Relaxed surfaces of BaGe (Cmcm)

Miller indices refer to the conventional cell with roughly a = 5.1 Å, b = 12.0 Å, c = 4.3 Å. A slab's termination, or an adsorbate's site, needn't be the most stable one. Unless it was free, the lattice is the bulk crystal's, which may come from another functional.

A (111) slab (10 Ba and 10 Ge atoms), relaxed in r2SCAN:
20
Lattice="6.5437 0 0 1.9725 6.3718 0 0 0 29.6847" pbc="T T F"
Ba 2.491 3.355 8.017
Ge 0.791 0.482 8.218
Ba 6.041 5.829 8.763
Ge 5.896 2.374 9.107
Ge 7.268 3.425 11.078
Ba 2.587 6.33 11.414
Ba 4.046 2.394 11.979
Ge 5.881 5.342 12.263
Ge 5.289 0.01 14.272
Ba 7.072 2.947 14.487
Ba 4.043 5.337 15.198
Ge 3.854 1.902 15.412
Ge 5.234 2.941 17.422
Ba 7.069 5.89 17.706
Ba 1.984 1.954 18.27
Ge 3.847 4.859 18.607
Ge 5.219 5.91 20.577
Ba 5.074 2.455 20.922
Ge 1.807 1.429 21.467
Ba 2.08 4.929 21.667

A (001) slab (8 Ba and 8 Ge atoms), relaxed in r2SCAN:
16
Lattice="5.0808 0 0 2.5404 6.0304 0 0 0 30.9256" pbc="T T F"
Ba 5.081 4.58 7.627
Ge 5.081 0.837 8.034
Ba 2.54 1.808 9.985
Ge 2.54 5.364 10.045
Ge 5.081 0.782 12.226
Ba 5.081 4.408 12.167
Ba 2.54 1.66 14.38
Ge 2.54 5.274 14.379
Ge 5.081 0.757 16.546
Ba 5.081 4.371 16.546
Ge 2.54 5.249 18.7
Ba 2.54 1.623 18.759
Ge 5.081 0.667 20.881
Ba 5.081 4.222 20.94
Ge 2.54 5.193 22.892
Ba 2.54 1.45 23.299

A (131) slab (12 Ba and 12 Ge atoms), relaxed in r2SCAN:
24
Lattice="6.6701 0 0 0.8649 7.7941 0 0 0 29.3472" pbc="T T F"
Ba 5.917 2.979 7.909
Ge 4.108 5.678 8.489
Ge 2.64 3.597 8.558
Ba 0.809 6.418 8.638
Ba 3.144 0.768 10.331
Ge 1.187 3.702 10.746
Ge 6.47 1.459 10.962
Ba 4.55 4.377 11.422
Ba 1.234 6.506 12.969
Ge 5.082 1.572 13.246
Ge 4.555 7.166 13.556
Ba 1.745 2.276 13.791
Ba 5.13 4.423 15.556
Ge 3.185 7.327 15.792
Ge 1.794 5.127 16.102
Ba 5.642 0.193 16.379
Ba 2.325 2.321 17.925
Ge 7.076 5.24 18.385
Ge 5.689 2.996 18.601
Ba 3.731 5.931 19.016
Ba 6.066 0.281 20.71
Ge 4.236 3.101 20.79
Ge 2.767 1.021 20.859
Ba 0.959 3.719 21.438

A (112) slab (14 Ba and 14 Ge atoms), relaxed in r2SCAN:
28
Lattice="6.5437 0 0 -2.5988 10.3136 0 0 0 28.9981" pbc="T T F"
Ba -2.071 8.918 7.909
Ge 1.268 7.831 8.625
Ge 0.69 1.788 9.06
Ba 3.993 0.755 9.247
Ba 2.348 4.669 9.45
Ge -0.695 3.313 10.487
Ge 2.664 8.072 10.712
Ba -0.589 6.719 11.195
Ba 0.608 0.347 11.972
Ge 1.308 9.469 12.438
Ge 0.722 3.787 12.615
Ba 4.016 2.523 13.2
Ba 2.51 6.504 13.755
Ge -0.681 5.26 14.31
Ge 2.654 9.857 14.688
Ba -0.538 8.613 15.243
Ba 0.555 2.28 15.798
Ge 3.849 1.016 16.383
Ge 0.664 5.647 16.56
Ba 3.963 4.456 17.026
Ba 2.562 8.398 17.803
Ge -0.692 7.045 18.286
Ge 5.267 1.49 18.511
Ba 2.223 0.134 19.548
Ba 0.578 4.048 19.751
Ge 3.882 3.015 19.939
Ge 0.704 7.285 20.373
Ba 4.043 6.199 21.089

A (221) slab (14 Ba and 14 Ge atoms), relaxed in r2SCAN:
28
Lattice="6.5437 0 0 1.9725 9.83 0 0 0 30.1147" pbc="T T F"
Ba 0.31 1.187 7.948
Ge 7.264 8.473 8.968
Ge 3.81 0.719 9.246
Ba 4.041 7.721 9.786
Ba 7.073 5.262 9.931
Ge 5.242 2.398 10.657
Ge 3.873 4.609 11.166
Ba 2.056 1.735 11.891
Ba 7.154 9.067 12.149
Ge 5.314 6.178 12.748
Ge 3.905 8.365 13.254
Ba 5.103 3.021 14.042
Ba 2.081 5.52 13.952
Ge 3.311 0.156 14.833
Ge 1.887 2.323 15.281
Ba 2.067 9.287 16.073
Ba 5.089 6.788 16.163
Ge 3.265 3.943 16.861
Ge 1.856 6.131 17.367
Ba 6.56 3.241 17.966
Ba 3.142 0.743 18.224
Ge 3.297 7.699 18.949
Ge 6.499 0.08 19.458
Ba 6.64 7.047 20.184
Ba 3.129 4.587 20.328
Ge 1.387 1.759 20.869
Ge 6.45 3.836 21.147
Ba 4.887 1.291 22.167

A (331) slab (16 Ba and 16 Ge atoms), relaxed in r2SCAN:
32
Lattice="6.5437 0 0 1.9725 13.7844 0 0 0 28.5433" pbc="T T F"
Ba 0.328 1.802 8.018
Ge 3.819 1.524 9.329
Ba 6.787 6.053 9.402
Ge 7.281 13.211 9.382
Ba 4.065 12.575 10.291
Ge 5.187 3.422 10.499
Ge 3.744 5.665 10.691
Ba 7.112 10.201 10.831
Ba 2.028 2.92 11.815
Ge 5.261 7.46 11.954
Ge 3.909 9.707 12.129
Ba 5.174 0.504 12.426
Ba 2.035 7.008 13.287
Ge 5.355 11.495 13.45
Ge 3.921 13.721 13.598
Ba 5.052 4.535 13.769
Ba 2.118 11.017 14.774
Ge 3.249 1.83 14.946
Ge 1.815 4.056 15.094
Ba 5.135 8.544 15.256
Ba 6.567 1.264 16.117
Ge 3.261 5.845 16.415
Ge 1.909 8.091 16.589
Ba 5.142 12.631 16.728
Ba 6.601 5.351 17.712
Ge 3.426 9.886 17.853
Ge 1.983 12.13 18.044
Ba 3.105 2.977 18.253
Ba 6.927 9.499 19.141
Ge 1.379 0.244 19.214
Ge 6.433 2.341 19.161
Ba 6.842 13.75 20.525

A (110) slab (6 Ba and 6 Ge atoms), relaxed in r2SCAN:
12
Lattice="4.3216 0 0 0 6.5437 0 0 0 28.5686" pbc="T T F"
Ba 3.241 6.239 7.946
Ge 3.241 2.721 9.276
Ge 1.08 1.282 9.908
Ba 1.08 4.485 11.277
Ba 3.241 1.434 12.578
Ge 3.241 4.655 13.997
Ge 1.08 3.234 14.571
Ba 1.08 6.456 15.991
Ba 3.241 3.404 17.292
Ge 3.241 0.064 18.66
Ge 1.08 5.169 19.293
Ba 1.08 1.651 20.623

A (150) slab (14 Ba and 14 Ge atoms), relaxed in r2SCAN:
28
Lattice="4.3216 0 0 0 14.0607 0 0 0 30.2669" pbc="T T F"
Ge 3.241 9.505 8.123
Ba 1.08 12.005 8.201
Ba 3.241 6.339 8.58
Ge 1.08 8.785 9.477
Ba 1.08 2.422 10.216
Ge 3.241 13.867 10.156
Ba 3.241 10.595 11.358
Ge 1.08 13.224 11.53
Ge 3.241 4.367 12.09
Ba 1.08 7.049 12.482
Ba 3.241 1.079 13.356
Ge 1.08 3.711 13.499
Ge 3.241 8.938 14.453
Ba 1.08 11.615 14.845
Ba 3.241 5.578 15.422
Ge 1.08 8.255 15.814
Ge 3.241 13.482 16.768
Ba 1.08 2.053 16.911
Ba 3.241 10.144 17.785
Ge 1.08 12.826 18.177
Ge 3.241 3.969 18.737
Ba 1.08 6.598 18.909
Ba 3.241 0.711 20.051
Ge 1.08 3.326 20.111
Ge 3.241 8.409 20.79
Ba 1.08 10.854 21.687
Ba 3.241 5.189 22.066
Ge 1.08 7.688 22.144

A (112) slab (14 Ba and 14 Ge atoms), relaxed in r2SCAN:
28
Lattice="6.5437 0 0 -2.5988 10.3136 0 0 0 29.2829" pbc="T T F"
Ge 0.974 0.118 8.311
Ba 1.707 9.015 8.345
Ba 2.603 2.851 8.894
Ge 5.98 1.503 9.659
Ge 2.673 6.101 9.983
Ba -0.518 4.923 10.358
Ba -1.929 8.764 11.059
Ge 1.35 7.613 11.577
Ge 0.744 1.965 11.819
Ba 4.05 0.654 12.317
Ba 2.562 4.656 12.997
Ge -0.668 3.441 13.505
Ge 2.688 8.035 13.816
Ba -0.52 6.755 14.387
Ba 0.52 0.488 14.896
Ge 1.257 9.521 15.466
Ge 0.668 3.803 15.778
Ba 3.982 2.587 16.286
Ba 2.494 6.59 16.966
Ge -0.744 5.279 17.464
Ge 2.595 9.944 17.706
Ba -0.67 8.793 18.223
Ba 0.518 2.32 18.925
Ge 3.871 1.142 19.3
Ge 0.564 5.74 19.624
Ba 3.941 4.392 20.389
Ba 2.238 8.542 20.938
Ge -0.974 7.125 20.972

A (120) slab (14 Ba and 14 Ge atoms), relaxed in r2SCAN:
28
Lattice="4.3216 0 0 0 15.7709 0 0 0 29.2207" pbc="T T F"
Ba 3.241 9.919 8.034
Ge 3.241 13.133 8.458
Ba 1.08 15.493 9.4
Ge 1.08 12.012 9.491
Ba 3.241 3.95 9.708
Ge 3.241 7.16 10.315
Ge 1.08 5.956 11.313
Ba 1.08 9.406 11.657
Ba 3.241 13.194 11.877
Ge 3.241 1.018 11.964
Ge 1.08 15.615 12.982
Ba 1.08 3.229 13.596
Ba 3.241 6.91 13.786
Ge 3.241 10.393 14.109
Ge 1.08 9.249 15.112
Ba 1.08 12.732 15.434
Ba 3.241 0.642 15.625
Ge 3.241 4.027 16.239
Ge 1.08 2.853 17.257
Ba 1.08 6.448 17.344
Ba 3.241 10.236 17.564
Ge 3.241 13.686 17.907
Ge 1.08 12.482 18.906
Ba 1.08 15.692 19.512
Ge 3.241 7.629 19.73
Ba 3.241 4.148 19.821
Ge 1.08 6.509 20.763
Ba 1.08 9.722 21.187

A (100) slab (12 Ba and 12 Ge atoms), relaxed in r2SCAN:
24
Lattice="4.3216 0 0 0 12.0608 0 0 0 28.5019" pbc="T T F"
Ba 1.08 4.14 7.817
Ba 3.241 7.921 7.817
Ge 1.08 0.706 8.332
Ge 3.241 11.355 8.332
Ge 3.241 5.256 10.151
Ge 1.08 6.805 10.151
Ba 3.241 1.709 10.694
Ba 1.08 10.352 10.694
Ba 1.08 4.38 12.814
Ba 3.241 7.681 12.814
Ge 1.08 0.77 13.215
Ge 3.241 11.291 13.215
Ge 3.241 5.26 15.287
Ge 1.08 6.801 15.287
Ba 3.241 1.65 15.688
Ba 1.08 10.411 15.688
Ba 1.08 4.321 17.808
Ba 3.241 7.74 17.808
Ge 1.08 0.775 18.351
Ge 3.241 11.286 18.351
Ge 3.241 5.325 20.17
Ge 1.08 6.736 20.17
Ba 3.241 1.89 20.685
Ba 1.08 10.171 20.685

A (241) slab (14 Ba and 14 Ge atoms), relaxed in r2SCAN:
28
Lattice="7.8419 0 0 -3.1173 9.529 0 0 0 27.1547" pbc="T T F"
Ba 4.134 3.909 7.865
Ge 1.471 2.023 8.528
Ba -1.921 8.3 8.567
Ge 3.714 0.88 8.672
Ba 1.686 7.401 9.647
Ge -0.958 5.231 9.948
Ge 1.463 4.06 10.069
Ba 6.593 1.778 10.339
Ba 2.495 1.043 11.668
Ge 4.479 8.332 11.73
Ge -0.98 7.168 11.772
Ba 4.226 4.918 12.118
Ba 0.075 4.225 13.196
Ge 7.58 0.737 13.569
Ge 5.296 1.977 13.586
Ba 1.842 8.018 13.959
Ba -2.309 7.325 15.037
Ge 5.28 3.911 15.424
Ge 2.897 5.075 15.382
Ba 2.539 1.671 15.487
Ba 6.283 0.936 16.815
Ge 0.454 8.183 17.086
Ge 2.875 7.012 17.207
Ba 0.231 4.842 17.508
Ge 1.32 1.834 18.483
Ge 3.563 0.691 18.627
Ba 3.838 3.943 18.588
Ba -2.217 8.334 19.289

A (350) slab (16 Ba and 16 Ge atoms), relaxed in r2SCAN with the first 14 atoms held:
32
Lattice="4.3216 0 0 0 22.105 0 0 0 27.7688" pbc="T T F"
Ba 1.08 15.041 11.552
Ba 3.241 18.742 12.058
Ge 1.08 5.208 12.248
Ge 3.241 0.075 12.748
Ba 1.08 8.646 12.938
Ba 3.241 12.347 13.444
Ge 1.08 20.918 13.634
Ge 3.241 15.784 14.135
Ba 1.08 2.251 14.325
Ba 3.241 5.951 14.83
Ge 1.08 14.523 15.02
Ge 3.241 9.389 15.521
Ba 1.08 17.961 15.711
Ba 3.241 21.661 16.216
Ba 3.241 15.889 7.966
Ge 3.241 19.06 8.661
Ba 3.241 9.625 9.321
Ge 1.08 17.831 9.591
Ge 3.241 12.87 9.912
Ba 1.08 21.285 9.984
Ba 3.241 3.37 10.504
Ge 1.08 11.614 10.851
Ge 3.241 6.53 11.39
Ge 1.08 8.068 16.378
Ge 3.241 2.983 16.918
Ba 1.08 11.227 17.265
Ba 3.241 15.418 17.785
Ge 1.08 1.728 17.857
Ge 3.241 18.872 18.178
Ba 1.08 4.973 18.447
Ge 1.08 17.643 19.108
Ba 1.08 20.813 19.803
